Relaxed surfaces of MnSiO4 (I41md)

Miller indices refer to the conventional cell with roughly a = 6.1 Å, c = 5.5 Å. A slab's termination, or an adsorbate's site, needn't be the most stable one. Unless it was free, the lattice is the bulk crystal's, which may come from another functional.

A (100) slab (8 Mn, 32 O and 8 Si atoms, net moment 4 μB), relaxed in r2SCAN:
48
Lattice="5.5549 0 0 0 6.054 0 0 0 25.7273" pbc="T T F"
O 4.069 0 7.063
O 1.444 0 7.158
O 5.413 1.901 8.093
O 5.413 4.153 8.093
Mn 5.533 0 8.174
O 2.899 1.859 8.164
Mn 1.374 3.027 8.192
O 2.899 4.195 8.164
Si 2.718 0 8.298
Si 4.154 3.027 8.506
O 4.059 0 9.427
O 1.404 0 9.483
O 1.27 3.027 10.228
O 4.212 3.027 10.182
Si 1.331 0 11.329
Mn 4.114 0 11.295
O 0.023 1.185 11.34
O 2.658 1.16 11.322
O 0.023 4.869 11.34
O 2.658 4.894 11.322
Mn 2.686 3.027 11.375
Si 5.523 3.027 11.392
O 4.196 3.027 12.549
O 1.274 3.027 12.551
O 1.418 0 13.179
O 4.052 0 13.176
Si 2.746 0 14.335
Mn 5.463 0 14.353
O 2.801 1.842 14.387
O 5.436 1.867 14.406
Mn 1.337 3.027 14.432
Si 4.109 3.027 14.398
O 2.801 4.212 14.387
O 5.436 4.187 14.406
O 1.434 0 15.546
O 4.047 0 15.499
O 4.181 3.027 16.244
O 1.281 3.027 16.301
Si 1.376 0 17.222
Si 5.496 3.027 17.43
Mn 4.151 0 17.535
O 2.636 1.126 17.634
O 0.121 1.168 17.563
Mn 2.755 3.027 17.553
O 0.121 4.886 17.563
O 2.636 4.928 17.634
O 4.222 3.027 18.569
O 1.292 3.027 18.664

A (310) slab (12 Mn, 48 O and 12 Si atoms, net moment 3.4 μB), relaxed in r2SCAN with the first 32 atoms held:
72
Lattice="5.5549 0 0 -2.7774 9.5722 0 0 0 26.306" pbc="T T F"
O -0.104 5.884 10.977
O 2.815 5.909 10.969
O 1.427 1.54 11.178
O 4.062 1.549 11.203
Mn 1.348 4.786 11.343
Si 4.124 4.786 11.343
O -1.493 8.024 11.483
O 1.427 8.032 11.508
O -0.104 3.688 11.709
O 2.815 3.664 11.717
Mn -0.041 1.914 12.3
Si 2.735 1.914 12.3
O 5.45 0.14 12.892
O 2.815 0.165 12.883
O -1.351 5.369 13.092
O 1.284 5.377 13.117
Mn -1.43 8.615 13.257
Si 1.346 8.615 13.257
O 1.427 2.289 13.423
O 4.062 2.28 13.398
O 0.038 7.493 13.632
O 2.673 7.517 13.623
Si -0.043 5.743 14.215
Mn 2.736 5.743 14.215
O 0.038 3.994 14.798
O 2.673 3.969 14.806
O -1.493 9.206 15.031
O 1.427 9.198 15.007
Si 1.346 2.872 15.172
Mn 4.125 2.872 15.172
O -1.351 6.117 15.337
O 1.284 6.109 15.312
O 0.091 7.631 7.037
O 2.681 7.649 7.004
O 1.294 3.434 7.315
O 4.218 3.419 7.412
Mn -1.406 6.747 7.513
O 2.665 5.519 7.71
Si 1.384 6.712 7.661
O 0.108 5.482 7.81
Mn 2.757 3.768 8.361
Si -0.059 3.825 8.479
O 2.62 1.902 8.854
O 0.106 1.98 8.923
O -1.491 7.222 9.268
O 1.449 7.263 9.284
Mn 4.138 0.914 9.352
Si 1.355 0.986 9.591
O 1.287 4.142 9.577
O 4.187 4.178 9.617
O -0.146 9.368 9.637
O -2.692 9.359 9.707
Mn -0.053 7.645 10.396
Si 2.749 7.632 10.404
O 0.049 1.763 15.537
O 2.677 1.779 15.514
Si 5.511 0.045 16.128
Mn 2.746 0.07 16.236
O 4.048 3.445 16.943
O 1.449 3.467 16.901
Si -1.421 6.694 16.925
O -0.157 7.848 16.945
O 2.877 7.866 16.852
O 4.213 0.379 17.208
O 1.301 0.452 17.223
Mn 1.351 6.778 17.186
O 2.874 5.686 17.596
O -0.171 5.725 17.703
Si 2.746 3.999 17.994
Mn -0.044 3.924 18.129
O 4.03 3.9 19.135
O 1.452 4.047 19.106

A (110) slab (6 Mn, 24 O and 6 Si atoms), relaxed in r2SCAN:
36
Lattice="5.1029 0 0 -2.0794 4.66 0 0 0 26.6553" pbc="T T F"
O 0.162 1.474 7.117
O 1.801 3.952 7.081
Mn 1.453 2.411 7.935
Si 5.024 0.094 8.086
O 3.119 3.1 8.683
O 1.479 0.623 8.78
O 3.978 0.669 9.31
O 0.5 3.121 9.309
Si 2.528 0.061 10.101
Mn -1.04 2.391 10.1
O 2.552 1.624 10.924
O -0.948 4.038 10.914
O 1.505 3.948 11.432
O 0.1 1.714 11.451
Mn -0.006 0.053 12.26
Si 1.506 2.386 12.256
O 1.491 0.816 13.061
O 2.928 3.018 13.084
O 4.043 0.816 13.594
O 0.376 3.018 13.571
Mn 2.546 0.053 14.395
Si -1.046 2.386 14.399
O 2.652 1.714 15.204
O -1.046 3.948 15.223
O 0.001 1.625 15.731
O 1.603 4.038 15.741
Si -0.024 0.061 16.555
Mn 1.512 2.391 16.555
O 1.427 0.669 17.345
O 3.051 3.121 17.346
O 4.03 0.623 17.875
O 0.568 3.1 17.972
Si 2.472 0.094 18.569
Mn 4.005 2.411 18.72
O 2.713 1.474 19.538
O -0.751 3.952 19.574

A (321) slab (14 Mn, 56 O and 14 Si atoms), relaxed in r2SCAN with the first 32 atoms held:
84
Lattice="5.1029 0 0 2.4558 12.4116 0 0 0 25.8959" pbc="T T F"
Mn 5.125 2.985 10.872
O 5.5 6.226 11.07
O 4.662 12.302 11.138
Mn 5.597 8.097 11.274
O 1.499 3.993 11.374
O 5.701 9.941 11.468
Si 3.614 0.799 11.675
O 4.05 4.167 11.847
O 3.057 10.006 11.962
Si 4.086 5.912 12.077
O 5.028 1.691 12.239
O 4.097 7.658 12.327
Mn 4.558 11.023 12.479
O 2.477 1.852 12.678
O 1.638 7.928 12.745
Mn 2.574 3.723 12.881
O 6.034 12.03 12.981
O 2.678 5.567 13.075
Si 3.047 8.837 13.283
O 3.483 12.204 13.454
O 5.136 5.632 13.569
Si 1.063 1.538 13.684
O 4.461 9.728 13.846
O 1.073 3.284 13.934
Mn 1.534 6.649 14.087
O 7.012 9.889 14.285
O 3.718 3.554 14.352
Mn 7.109 11.761 14.489
O 3.011 7.656 14.588
O 4.757 1.193 14.683
Si 5.126 4.463 14.89
O 5.562 7.83 15.061
O 4.771 10.468 7.197
O 3.69 2.637 7.773
O 3.853 6.073 7.944
O 3.167 8.598 7.856
Mn 5.983 11.616 7.872
O 5.063 0.024 8.086
Mn 3.962 4.43 8.228
O 2.485 0.524 8.503
Si 4.356 9.55 8.542
O 1.509 6.343 8.805
Si 2.671 2.228 8.998
O 2.466 3.989 9.149
Mn 2.988 7.313 9.11
O 5.991 10.374 9.117
O 5.207 4.256 9.524
O 3.424 10.578 9.532
Mn 0.974 0.044 9.568
O 1.117 1.92 9.682
O 4.618 8.28 9.651
Si 1.533 5.268 10.106
O 2.011 8.532 10.263
O 3.627 1.952 10.364
Si 7.128 10.25 10.542
O 2.991 6.043 10.643
O 7.119 12.039 10.716
O 2.145 1.256 15.142
Si 5.565 9.597 15.28
O 1.418 5.334 15.454
O 5.568 11.338 15.477
Mn 3.6 2.259 15.667
O 4.012 5.48 15.994
O 3.088 11.618 16.005
O 5.132 3.278 16.212
Mn 4.182 7.437 16.225
O 4.146 9.247 16.295
Si 4.584 12.39 16.489
O 2.642 3.432 16.742
O 6.614 9.399 16.66
Si 2.48 5.179 16.761
O 3.589 0.926 17.007
O 2.606 6.881 17.197
O 1.178 1.167 17.402
Mn 3.011 10.428 17.532
Mn 1.04 3.066 17.696
O 5.263 7.412 17.741
Si 6.707 8.148 17.726
O 4.55 11.296 17.801
O 1.419 4.789 18.038
Si 4.828 0.812 18.127
O 7.237 11.713 18.62
O 2.588 8.996 18.706
O 4.86 2.318 18.824
